Relaxed structures: AuPt on amorphous ZrO2

The learned potential PET-MAD made the oxide and the electrode by melting and quenching. DFT then relaxed the atoms toward forces of 0.1 eV/Å.

A periodic stack of oxide and electrode (Au38O84Pt38Zr42), relaxed in r2SCAN:
202
Lattice="10.5 0 0 0 10.5 0 0 0 27.1333" pbc="T T T"
O 6.577 5.862 0.023
Zr 3.282 2.996 0.054
Zr 0.948 6.369 0.179
Zr 9.227 9.8 0.585
O 7.846 8.195 0.733
Zr 9.892 2.798 0.774
Zr 6.625 1.55 0.947
O 0.289 4.679 1.038
O 0.116 8.171 0.994
O 0.09 0.829 1.215
O 3.362 0.952 1.164
O 5.116 3.219 1.154
O 4.922 8.599 1.244
O 7.851 3.297 1.339
Zr 6.599 4.927 1.804
O 4.662 6.02 1.784
O 7.561 10.403 1.765
O 2.466 3.186 1.971
O 1.927 6.491 2.067
O 2.416 9.236 2.079
Zr 1.765 0.662 2.427
Zr 6.933 8.558 2.494
Zr 3.669 7.636 2.663
O 7.423 6.503 2.807
O 5.754 1.417 2.919
O 10.295 2.951 2.887
Zr 0.598 8.057 2.985
Zr 1.165 4.569 3.058
Zr 4.21 2.96 3.204
O 8.954 8.505 3.276
O 10.374 6.186 3.536
O 5.806 4.288 3.603
O 0.491 10.058 3.653
O 5.256 8.162 3.824
O 8.456 1.203 4.034
O 2.822 1.448 3.984
O 3.018 4.537 4.064
O 2.298 7.788 4.298
Zr 8.658 6.651 4.538
Zr 6.479 1.105 4.783
O 8.392 4.676 4.757
Zr 9.456 2.859 4.853
O 7.302 9.578 4.915
O 0.681 4.009 5.034
Zr 9.405 10.075 4.969
O 4.891 2.512 5.188
O 6.784 6.625 5.502
O 10.144 8.092 5.5
Zr 6.305 4.476 5.579
O 5.004 10.415 5.673
Zr 5.673 8.41 5.844
O 7.418 2.657 5.862
Zr 3.307 1.103 5.96
O 10.109 1.239 5.957
Zr 2.499 4.51 6.067
Zr 1.944 8.083 6.239
O 4.487 5.053 6.308
O 1.906 10.152 6.251
O 3.906 8.04 6.632
O 2.495 2.708 6.797
O 1.624 6.152 6.817
Pt 9.899 8.659 7.599
Pt 0.529 0.548 7.79
Pt 7.926 2.688 7.954
Au 5.253 2.104 8.143
Au 7.788 5.374 8.07
Au 10.397 5.996 8.219
Au 7.334 8.046 8.175
Pt 5.139 5.016 8.295
Pt 7.122 0.166 8.747
Au 2.974 0.644 8.813
Au 4.815 8.633 9.037
Pt 9.415 1.328 9.588
Pt 9.265 3.915 9.939
Au 1.155 7.94 9.935
Pt 9.162 9.188 10.006
Au 3.745 3.407 10.109
Au 3.546 6.268 10.132
Au 6.481 3.73 10.323
Pt 6.314 6.478 10.319
Pt 4.979 0.665 10.402
Pt 8.972 6.494 10.445
Pt 1.032 0.032 10.538
Au 1.093 2.73 10.543
Pt 0.971 5.377 10.662
Pt 6.721 9.07 11.099
Pt 7.3 1.296 11.28
Au 3.33 9.124 11.311
Pt 3.015 1.403 12.044
Au 9.571 0.535 12.383
Au 8.077 3.78 12.517
Au 2.748 4.284 12.502
Pt 2.162 6.957 12.534
Au 4.954 6.886 12.584
Au 10.062 8.04 12.57
Au 5.232 2.891 12.869
Au 7.701 6.574 12.85
Pt 5.305 10.434 12.934
Au 10.478 5.088 13.249
Pt 1.387 9.965 13.252
Au 1.007 2.292 13.644
Pt 7.732 9.214 13.598
Pt 7.431 1.429 13.954
Pt 3.577 8.741 14.13
Au 6.213 4.904 14.595
Pt 3.514 0.828 14.795
Pt 9.89 0.308 15.033
Au 9.266 3.192 14.952
Au 3.252 3.491 15.05
Au 3.595 6.148 14.98
Au 0.907 7.154 14.959
Pt 6.156 7.606 15.09
Au 8.766 6.253 15.435
Pt 5.926 10.223 15.622
Pt 5.623 2.355 15.755
Pt 1.663 9.564 15.93
Au 0.894 4.538 15.986
Pt 1.412 1.694 16.408
Au 8.252 8.937 16.378
Pt 4.104 8.524 16.625
Pt 7.937 1.297 16.669
Pt 7.605 4.125 16.874
Au 4.834 4.888 17.198
Pt 0.075 7.925 17.434
Au 2.358 6.438 17.52
Pt 10.116 0.018 17.747
Pt 3.631 2.428 17.663
Au 7.049 6.694 17.729
Pt 9.82 2.716 17.822
Au 9.725 5.461 18.11
Pt 6.164 2.549 18.303
Au 5.032 10.468 18.293
Au 1.603 4.044 18.648
Au 2.313 9.254 18.645
Au 4.595 7.359 18.821
Pt 1.55 1.318 18.987
Au 8.779 8.513 19.22
O 6.519 3.432 20.119
O 4.715 5.783 20.396
O 5.41 0.426 20.561
O 8.467 5.594 20.65
Zr 6.673 6.648 20.84
O 7.212 8.573 20.816
O 3.409 2.507 21.044
Zr 0.017 5.768 21.035
O 1.19 7.437 20.967
O 8.1 1.587 21.104
O 1.443 0.886 21.18
Zr 4.888 3.825 21.206
O 10.262 3.637 21.281
O 1.997 5.011 21.339
Zr 0.757 9.405 21.336
Zr 8.17 3.536 21.422
Zr 7.1 0.023 21.627
Zr 3.71 0.443 21.633
Zr 3.239 6.815 21.593
O 2.946 9.1 21.635
Zr 1.596 2.995 21.887
O 9.314 9.721 21.86
O 6.592 4.935 22.188
O 5.234 7.421 22.217
O 4.045 4.853 22.825
O 5.556 2.663 22.889
O 10.062 6.058 22.905
O 5.317 10.343 23.075
O 2.945 1.324 23.402
O 0.72 9.109 23.444
O 8.548 3.528 23.474
O 2.897 7.066 23.546
O 7.697 0.563 23.708
O 1.429 3.592 23.853
Zr 9.182 9.644 23.883
Zr 5.381 8.392 23.961
O 7.463 8.37 23.996
Zr 5.973 4.484 24.128
O 10.152 0.953 24.469
Zr 2.852 5.061 24.517
Zr 4.998 1.502 24.562
Zr 9.612 5.136 24.628
O 7.624 5.675 24.695
Zr 8.44 2.091 24.922
O 4.822 6.002 24.948
Zr 1.976 8.347 24.874
O 3.78 9.324 24.879
Zr 1.573 1.352 25.02
O 4.134 3.471 25.105
O 1.199 6.272 25.215
O 6.533 2.753 25.319
O 3.473 1.296 25.912
O 9.524 3.517 25.928
O 9.186 9.051 25.857
Zr 7.745 7.36 26.004
O 5.764 8.089 25.965
O 1.631 10.057 26.014
O 9.519 6.335 26.313
O 5.635 0.51 26.629
O 1.343 2.548 26.625
O 2.963 5.086 26.727
O 2.839 7.775 26.776
O 8.484 1.25 26.909
Zr 4.643 6.619 26.944
Zr 3.765 9.897 27.042

A periodic stack of oxide and electrode (Au38O84Pt38Zr42), relaxed in r2SCAN:
202
Lattice="10.5 0 0 0 10.5 0 0 0 27.2468" pbc="T T T"
Zr 2.566 2.931 0.337
Zr 7.164 5.217 0.414
O 6.329 9.177 0.444
Zr 7.592 0.521 0.523
O 3.387 1.012 0.671
Zr 9.732 2.912 0.776
O 0.977 4.245 0.973
O 3.223 6.009 1.193
O 0.428 6.826 1.351
Zr 9.379 8.343 1.473
O 8.906 4.677 1.648
O 0.574 1.765 1.696
O 8.039 2.287 1.73
Zr 2.341 8.029 1.66
O 5.947 0.73 1.981
O 6.154 4.673 2.109
O 0.701 9.244 2.131
O 3.666 3.109 2.165
O 8.705 10.214 2.244
O 3.709 9.439 2.375
O 8.196 7.231 2.587
Zr 4.081 1.134 2.677
Zr 0.29 5.296 2.84
Zr 4.056 5.061 2.872
Zr 0.232 0.467 3.172
Zr 7.669 3.83 3.278
O 2.822 7.205 3.46
O 2.175 0.902 3.676
O 2.044 4.662 3.732
O 6.23 9.131 3.666
Zr 7.308 0.399 3.809
O 5.221 6.54 3.809
O 6.417 2.429 3.977
O 9.164 1.505 4.118
O 9.559 4.301 4.079
O 0.182 6.834 4.14
Zr 4.397 8.501 4.188
Zr 7.356 7.527 4.372
O 4.464 0.563 4.705
O 4.416 4.02 4.737
O 8.482 9.279 4.67
O 7.273 5.311 4.806
O 0.41 10.284 5.296
Zr 1.758 7.005 5.389
O 2.833 8.917 5.435
Zr 2.439 0.481 5.706
O 1.032 2.275 5.734
Zr 2.357 3.883 5.663
O 7.114 0.913 5.82
Zr 5.574 2.199 5.857
Zr 5.346 5.599 5.907
O 5.642 7.703 5.878
Zr 9.257 5.207 6.044
Zr 9.577 1.658 6.129
O 0.809 5.149 6.13
O 3.303 5.848 6.088
O 8.549 7.153 6.065
Zr 9.582 8.936 6.314
O 3.483 2.258 6.45
O 8.713 3.345 6.494
O 0.679 7.849 6.824
O 5.973 3.88 6.896
O 9.099 0.065 7.367
Au 4.92 9.136 7.52
Pt 6.832 5.252 8.333
Pt 2.748 2.472 8.499
Pt 2.681 10.258 8.554
Pt 0.074 0.164 8.804
Au 5.089 1.083 8.809
Pt 9.533 5.261 8.845
Pt 10.358 2.78 8.909
Pt 0.175 7.755 8.854
Pt 4.169 4.821 9.172
Pt 1.567 4.888 9.238
Au 2.792 7.385 9.151
Pt 8.04 7.303 9.331
Pt 5.422 7.192 9.451
Au 8.191 1.342 9.774
Pt 6.654 9.553 9.756
Au 6.196 3.185 10.134
Pt 1.478 1.573 10.585
Pt 4.162 9.26 10.669
Au 9.135 9.31 10.832
Pt 1.35 9.35 10.853
Pt 0.34 6.684 11.18
Au 0.042 3.91 11.458
Au 8.227 5.427 11.514
Au 3.646 2.883 11.586
Pt 2.782 5.434 11.604
Au 5.444 5.441 11.609
Au 5.704 0.823 11.673
Au 6.866 7.829 11.88
Au 7.995 2.474 12.289
Pt 2.881 0.376 12.53
Au 10.247 0.793 12.585
Au 2.764 7.957 12.65
Au 0.035 8.497 13.28
Au 7.948 9.858 13.438
Au 5.127 9.137 13.483
Au 1.37 2.812 13.597
Au 1.073 5.723 13.619
Pt 6.477 4.313 13.791
Pt 9.161 4.327 13.893
Pt 4.318 6.205 14.034
Au 8.242 7.02 14.081
Pt 3.989 3.559 14.189
Au 6.164 1.452 14.298
Au 1.07 0.22 15.065
Au 3.819 0.211 15.31
Au 8.961 0.86 15.609
Au 1.878 8.094 15.557
Pt 7.559 3.19 15.913
Au 2.424 5.343 15.909
Au 6.402 5.953 15.915
Pt 10.033 5.999 15.851
Pt 9.61 8.718 15.894
Pt 10.26 3.32 16.045
Pt 4.604 8.071 15.972
Pt 6.811 9.557 15.954
Au 2.322 2.539 16.149
Au 4.997 2.625 16.526
Pt 8.366 7.168 17.674
Pt 8.558 4.556 17.915
Au 2.888 9.772 17.874
Pt 0.249 9.772 18.048
Pt 0.388 1.86 18.135
Pt 8.292 1.933 18.122
Au 0.47 7.141 18.203
Au 3.128 7.097 18.178
Pt 5.535 9.794 18.227
Pt 8.121 9.753 18.199
Pt 0.636 4.477 18.291
Au 3.329 4.434 18.415
Au 5.782 7.157 18.381
Au 5.953 4.499 18.51
Au 3.072 1.803 18.767
Pt 5.77 1.89 18.878
Au 7.69 5.941 20.044
Pt 1.284 0.458 20.198
O 8.359 9.119 20.196
O 1.048 4.84 20.304
O 4.779 9.696 20.27
Zr 10.197 8.421 20.805
Zr 2.59 6.124 20.933
O 6.043 2.203 21.001
O 1.727 8.035 20.978
Zr 6.551 9.252 21.119
O 9.1 2.917 21.151
O 9.502 6.444 21.364
O 10.355 10.357 21.52
Zr 3.227 9.405 21.622
Zr 10.207 4.386 21.75
O 3.328 4.45 21.916
O 4.007 7.27 21.876
Zr 4.424 2.73 22.055
O 6.856 7.543 22.162
O 7.361 0.158 22.348
O 3.238 1.004 22.253
Zr 7.478 2.806 22.362
O 1.463 6.065 22.784
O 5.05 9.372 22.838
O 5.901 4.058 22.936
O 8.54 4.621 23.017
O 9.882 8.369 22.986
Zr 9.262 10.38 23.249
Zr 8.537 6.627 23.304
O 0.719 3.51 23.421
O 2.117 9.454 23.407
Zr 5.163 7.32 23.63
O 5.775 1.873 23.694
O 8.589 1.85 23.827
Zr 2.434 4.66 23.91
O 3.46 2.872 24.03
Zr 2.399 0.937 24.197
O 0.318 0.636 24.307
Zr 1.247 7.753 24.258
Zr 6.094 10.483 24.267
O 4.516 5.363 24.612
O 6.988 6.732 24.58
O 3.221 7.325 24.613
O 7.881 9.47 24.608
O 10.01 6.417 24.678
Zr 10.106 2.508 24.997
Zr 5.385 3.522 25.013
O 3.868 0.251 25.25
O 5.442 8.686 25.282
O 1.923 5.336 25.767
O 1.548 2.257 25.894
O 6.19 0.783 26.241
O 6.89 3.899 26.241
O 9.765 4.092 26.231
O 0.932 7.841 26.197
Zr 7.266 8.13 26.196
Zr 3.808 6.31 26.454
O 9.117 1.566 26.642
O 4.039 3.874 26.637
Zr 0.12 5.953 26.642
O 5.795 6.512 27.006
O 8.576 6.724 27.139
O 8.741 9.335 27.097
Zr 4.564 10.005 27.078
O 3.449 8.284 27.206

A periodic stack of oxide and electrode (Au38O84Pt38Zr42), relaxed in r2SCAN:
202
Lattice="10.5 0 0 0 10.5 0 0 0 27.1946" pbc="T T T"
O 2.783 2.185 0.085
Zr 7.528 9.52 0.141
O 9.232 3.337 0.312
Zr 3.924 4.035 0.292
O 5.582 5.286 0.276
Zr 7.397 2.183 0.414
O 5.317 2.362 0.64
O 1.608 8.188 0.557
O 0.725 0.783 0.935
O 9.579 8.976 0.887
O 2.717 5.514 1.004
O 5.943 10.494 1.171
O 8.41 0.658 1.339
O 7.936 5.869 1.299
O 3.262 10.352 1.354
Zr 5.942 6.808 1.591
O 0.095 5.867 1.711
O 1.052 3.316 1.753
O 4.488 8.153 1.871
O 7.269 8.355 2.132
Zr 2.41 1.639 2.212
O 7.403 3.154 2.287
Zr 2.358 8.685 2.339
O 3.722 3.526 2.402
Zr 9.464 3.902 2.391
Zr 9.906 0.063 2.514
Zr 9.076 7.217 2.537
Zr 2.069 4.89 2.955
Zr 5.631 2.546 3.131
Zr 5.312 9.786 3.056
O 1.538 0.016 3.194
O 0.123 8.521 3.208
O 9.851 2.068 3.348
O 2.312 6.904 3.349
O 4.145 1.048 3.356
O 5.823 6.131 3.418
O 8.663 5.369 3.548
O 6.57 0.851 3.801
O 0.343 4.409 4.115
O 3.588 9.09 4.128
O 2.136 2.324 4.291
O 9.001 10.185 4.286
O 8.647 7.478 4.674
O 6.214 8.989 4.813
O 5.544 3.375 4.893
O 2.936 5.024 4.859
Zr 2.567 0.208 5.11
Zr 6.378 6.945 5.098
Zr 0.224 2.501 5.247
Zr 2.744 7.138 5.328
Zr 9.457 5.544 5.385
Zr 10.272 8.858 5.415
Zr 7.458 10.46 5.504
O 0.563 0.565 5.696
O 0.506 6.817 5.69
O 1.828 8.912 5.915
Zr 3.464 3.324 5.952
O 9.097 3.575 6.017
O 4.618 6.999 5.988
O 7.413 5.534 6.128
O 3.627 1.312 6.329
O 7.171 1.602 6.535
Zr 6.825 3.533 6.562
O 1.553 3.316 6.665
O 8.78 9.368 6.705
O 4.869 3.907 7.25
Au 1.484 4.897 8.1
Au 5.664 7.492 8.559
Au 2.953 7.253 8.652
Au 2.405 1.451 8.775
Au 8.206 6.51 8.795
Au 9.442 4.05 8.946
Au 9.165 9.193 8.869
Pt 5.783 4.216 9.067
Pt 0.323 7.073 9.103
Au 4.028 9.696 9.216
Au 10.125 1.303 9.256
Pt 6.702 10.145 9.315
Pt 7.53 2.185 9.59
Pt 5.01 1.696 9.719
Au 1.307 9.557 9.865
Pt 1.233 3.234 10.426
Pt 1.928 5.721 10.753
Pt 4.608 6.079 10.755
Pt 7.23 5.077 10.941
Au 6.857 7.859 10.99
Pt 3.836 3.532 11.13
Pt 9.803 5.74 11.255
Pt 9.527 8.399 11.412
Au 8.659 0.445 11.521
Au 2.94 0.964 11.534
Pt 9.028 3.189 11.626
Au 2.996 8.12 11.653
Au 5.481 10.22 11.755
Au 6.452 2.297 12.311
Pt 0.573 1.761 12.483
Pt 0.977 9.667 12.744
Pt 5.669 4.891 12.969
Pt 2.982 5.128 13.052
Pt 0.893 6.912 13.107
Pt 0.464 4.251 13.247
Pt 8.035 6.57 13.153
Au 5.229 7.564 13.338
Pt 7.465 9.268 13.379
Pt 4.011 2.576 13.677
Pt 3.63 9.876 13.678
Pt 8.094 3.966 13.965
Au 9.392 0.788 14.303
Pt 9.775 8.499 14.488
Au 5.809 0.732 14.644
Au 1.787 1.058 14.812
Pt 9.791 5.888 15.089
Pt 2.217 3.783 15.245
Au 2.002 8.26 15.215
Pt 5.652 3.909 15.342
Au 3.932 6.081 15.384
Pt 10.152 3.223 15.697
Au 7.381 7.304 15.774
Au 4.956 8.749 15.857
Pt 7.704 2.123 16.078
Au 7.771 9.916 16.117
Pt 3.98 2.048 16.361
Pt 7.854 4.768 16.556
Au 1.422 5.936 16.782
Au 0.034 10.409 16.753
Au 2.893 10.15 17.068
Au 9.887 7.696 17.249
Pt 1.528 2.454 17.495
Pt 5.636 6.008 17.517
Au 5.947 0.619 17.86
Au 5.977 3.329 17.988
Au 3.372 4.481 17.996
Au 3.393 7.48 18.02
Pt 9.466 2.145 18.072
Au 9.913 4.806 18.328
Pt 5.886 8.522 18.472
Au 1.138 8.955 18.821
Au 8.386 9.493 18.833
Pt 3.526 1.619 18.942
Au 7.91 6.59 18.885
Pt 1.034 1.772 19.924
O 6.632 3.349 20.188
O 1.435 6.298 20.265
Au 8.968 1.125 20.44
O 3.867 4.491 20.581
O 4.476 1.02 20.664
O 2.417 9.359 20.651
Zr 4.493 9.435 20.723
O 9.97 8.31 20.993
Zr 4.87 2.924 21.171
Zr 7.586 4.723 21.222
Zr 3.103 6.125 21.355
O 4.509 7.507 21.471
O 9.54 4.601 21.6
Zr 0.115 6.429 21.709
O 7.073 6.612 21.777
O 6.235 9.591 21.823
Zr 0.816 9.7 21.802
Zr 8.041 8.616 21.927
O 1.418 1.268 21.994
Zr 0.397 3.051 22.406
O 1.439 4.915 22.64
O 1.672 7.608 22.634
O 6.296 4.022 22.678
O 9.154 10.17 22.713
O 3.823 10.099 22.942
O 4.04 2.607 23.006
O 9.306 7.213 23.128
O 4.003 5.569 23.207
Zr 5.738 6.651 23.393
O 9.397 2.496 23.481
O 6.794 1.186 23.694
O 1.256 9.934 23.742
O 7.158 8.472 23.844
Zr 2.694 1.007 23.917
Zr 5.587 9.92 24.008
O 1.611 2.754 24.158
Zr 5.732 2.853 24.344
O 4.536 8.023 24.255
Zr 8.77 0.831 24.398
Zr 2.615 4.602 24.41
Zr 2.477 8.27 24.427
O 7.114 5.962 24.693
O 4.525 1.193 25.012
Zr 8.826 7.542 25.018
O 4.236 3.906 25.434
O 2.488 6.425 25.353
O 0.515 7.93 25.504
O 9.046 9.499 25.586
O 10.481 1.117 25.696
O 2.631 10.028 25.741
O 7.025 3.432 25.869
O 5.654 9.607 26.043
O 7.56 0.85 26.132
O 9.552 5.917 26.118
O 1.433 4.344 26.216
Zr 7.627 5.292 26.58
Zr 0.433 9.711 26.599
O 7.404 7.571 26.671
Zr 0.661 2.598 26.927
Zr 4.398 0.416 26.998
Zr 1.017 6.312 26.973

A periodic stack of oxide and electrode (Au38O84Pt38Zr42), relaxed in r2SCAN:
202
Lattice="10.5 0 0 0 10.5 0 0 0 27.2461" pbc="T T T"
O 6.2 3.633 0.008
Zr 7.79 5.119 0.11
Zr 7.301 8.517 0.088
Zr 3.695 9.408 0.074
O 8.186 10.341 0.135
O 8.713 2.945 0.171
Zr 6.862 1.623 0.292
Zr 4.261 5.802 0.443
O 2.263 5.923 0.6
O 10.463 1.143 0.974
O 8.373 7.099 1.147
O 0.637 3.619 1.232
O 2.66 0.036 1.301
O 3.919 7.8 1.309
O 0.084 8.908 1.319
O 5.33 1.234 1.678
O 3.535 3.977 1.652
O 0.287 6.367 1.933
O 6.21 8.912 1.949
O 8.106 4.476 2.071
O 5.541 5.931 2.095
O 7.748 1.575 2.201
Zr 9.406 2.786 2.206
Zr 1.015 0.052 2.447
Zr 1.734 4.949 2.408
Zr 3.992 2.284 2.765
Zr 9.568 7.681 2.927
Zr 6.721 0.028 3.167
Zr 4.816 7.709 3.152
O 8.555 9.486 3.328
O 2.286 1.375 3.507
Zr 6.783 5.025 3.466
O 10.213 1.365 3.575
O 2.965 6.396 3.562
O 10.437 3.984 3.665
O 5.33 3.545 3.806
O 8.075 6.592 4.047
O 0.558 9.155 3.991
O 2.611 3.779 4.173
O 5.089 1.006 4.305
O 3.483 8.858 4.334
O 6.025 8.962 4.512
O 0.108 6.67 4.625
O 5.511 6.29 4.726
Zr 0.991 2.532 4.83
O 7.7 0.947 4.927
O 7.767 3.849 4.89
Zr 1.894 7.71 5.001
Zr 9.386 10.361 5.09
Zr 3.948 4.936 5.208
Zr 9.44 5.117 5.386
Zr 6.194 2.37 5.499
Zr 7.14 7.58 5.875
Zr 4.598 9.799 5.943
O 0.357 0.982 6.008
O 2.653 6.136 6.114
O 8.615 8.854 6.111
O 0.251 3.923 6.217
O 5.034 3.776 6.365
O 8.122 5.994 6.696
O 5.571 0.876 6.806
O 5.603 8.353 6.926
Pt 1.887 0.892 7.417
Pt 2.258 8.813 7.47
Au 1.885 3.583 7.745
Au 6.913 4.759 8.179
Pt 2.493 6.249 8.15
Pt 5.9 0.356 8.797
Au 4.566 8.059 8.987
Au 8.554 0.044 9.121
Au 0.227 7.582 9.154
Pt 3.347 0.103 9.395
Au 8.523 2.809 9.464
Pt 0.678 10.223 9.466
Pt 4.539 5.168 9.632
Pt 5.832 2.794 9.66
Pt 3.268 2.752 9.752
Au 0.614 4.973 9.843
Pt 0.617 2.32 9.863
Au 8.507 5.75 10.222
Pt 2.696 6.609 10.707
Au 6.295 7.207 10.993
Au 8.935 8.489 11.171
Au 6.556 9.949 11.169
Pt 3.971 8.842 11.479
Pt 4.437 1.22 11.626
Pt 6.335 4.556 11.552
Pt 1.206 8.638 11.562
Pt 9.55 0.717 11.655
Pt 1.81 0.859 11.772
Pt 7.105 2.005 11.813
Au 9.671 3.554 11.957
Au 2.226 4.026 12.115
Au 10.307 6.302 12.318
Au 2.327 6.687 13.403
Au 5.072 7.108 13.519
Au 4.598 4.455 13.626
Au 7.919 7.133 13.641
Pt 5.176 9.801 13.731
Pt 7.786 9.787 13.673
Au 10.357 9.301 13.833
Au 2.52 9.609 13.784
Au 0.282 1.8 13.898
Pt 2.924 2.007 13.905
Pt 5.531 1.962 13.943
Au 7.856 4.489 13.874
Pt 8.182 1.852 14.214
Au 0.28 4.636 14.496
Au 2.814 5.184 15.723
Au 0.707 7.271 15.715
Au 6.057 5.545 15.822
Au 3.462 7.885 15.831
Pt 6.191 8.243 15.846
Pt 3.802 0.145 15.968
Pt 6.456 0.315 15.995
Pt 8.802 8.558 15.98
Pt 8.822 5.871 16.137
Au 1.041 10.449 16.1
Pt 1.367 2.705 16.197
Pt 4.03 2.813 16.159
Pt 6.652 2.951 16.216
Pt 9.004 0.624 16.512
Pt 9.231 3.228 16.551
Au 0.672 5.503 18.082
Au 1.637 8.466 18.082
Au 4.513 9.122 18.209
Au 2.4 0.841 18.329
Au 5.248 1.323 18.305
Au 3.493 6.353 18.314
Au 6.376 6.969 18.254
Au 2.809 3.684 18.445
Au 5.586 4.191 18.369
Pt 7.33 9.67 18.383
Au 9.236 7.548 18.46
Pt 0.117 2.765 18.703
Pt 8.447 4.707 18.662
Pt 7.973 1.935 18.763
Pt 10.009 10.306 18.769
O 5.571 6.734 20.458
O 0.567 9.621 20.583
O 0.837 2.627 20.689
O 7.934 5.469 20.713
O 7.274 1.803 20.823
O 3.183 0.867 20.965
O 0.433 6.286 21.023
Zr 7.821 10.323 21.048
O 3.114 7.831 21.244
O 5.104 3.957 21.326
O 6.082 9.278 21.274
Zr 7.158 3.686 21.415
Zr 1.005 0.829 21.606
Zr 0.458 4.422 21.603
Zr 4.151 6.017 21.611
Zr 7.226 7.097 21.585
Zr 1.044 8.059 21.661
O 8.676 8.604 21.861
Zr 4.131 9.674 21.856
Zr 3.719 2.587 22.02
O 2.601 4.49 21.979
O 9.553 0.834 22.199
O 9.073 3.826 22.451
O 2.185 9.633 22.811
O 5.828 6.201 22.903
O 4.558 0.913 23.138
O 1.916 1.973 23.099
O 6.813 2.989 23.336
O 7.332 10.452 23.319
O 8.35 6.68 23.493
O 0.594 4.934 23.575
O 3.372 6.611 23.568
O 0.362 8.157 23.605
O 4.727 8.79 23.68
Zr 8.511 1.673 23.811
O 3.946 3.383 23.932
Zr 8.845 8.751 24.036
Zr 9.147 5.015 24.326
Zr 2.458 4.955 24.405
Zr 2.396 8.338 24.595
Zr 5.651 10.454 24.73
Zr 5.441 7.003 24.817
O 9.445 0.034 24.864
O 9.603 2.977 24.914
Zr 2.794 1.648 24.954
Zr 5.729 3.425 25.12
O 6.917 8.547 25.109
O 7.336 4.815 25.279
O 3.359 10.167 25.346
O 7.06 1.562 25.423
O 1.578 6.496 25.436
O 4.475 5.156 25.646
O 4.655 1.799 25.835
O 1.98 3.462 25.759
O 1.081 1.075 25.952
O 3.945 7.696 25.992
O 9.371 8.214 26.123
O 9.689 5.392 26.394
O 1.497 8.808 26.454
Zr 0.228 2.804 26.649
Zr 10.232 10.096 26.747
O 6.267 6.649 26.836
O 5.613 9.973 26.796
Zr 0.49 6.99 27.159
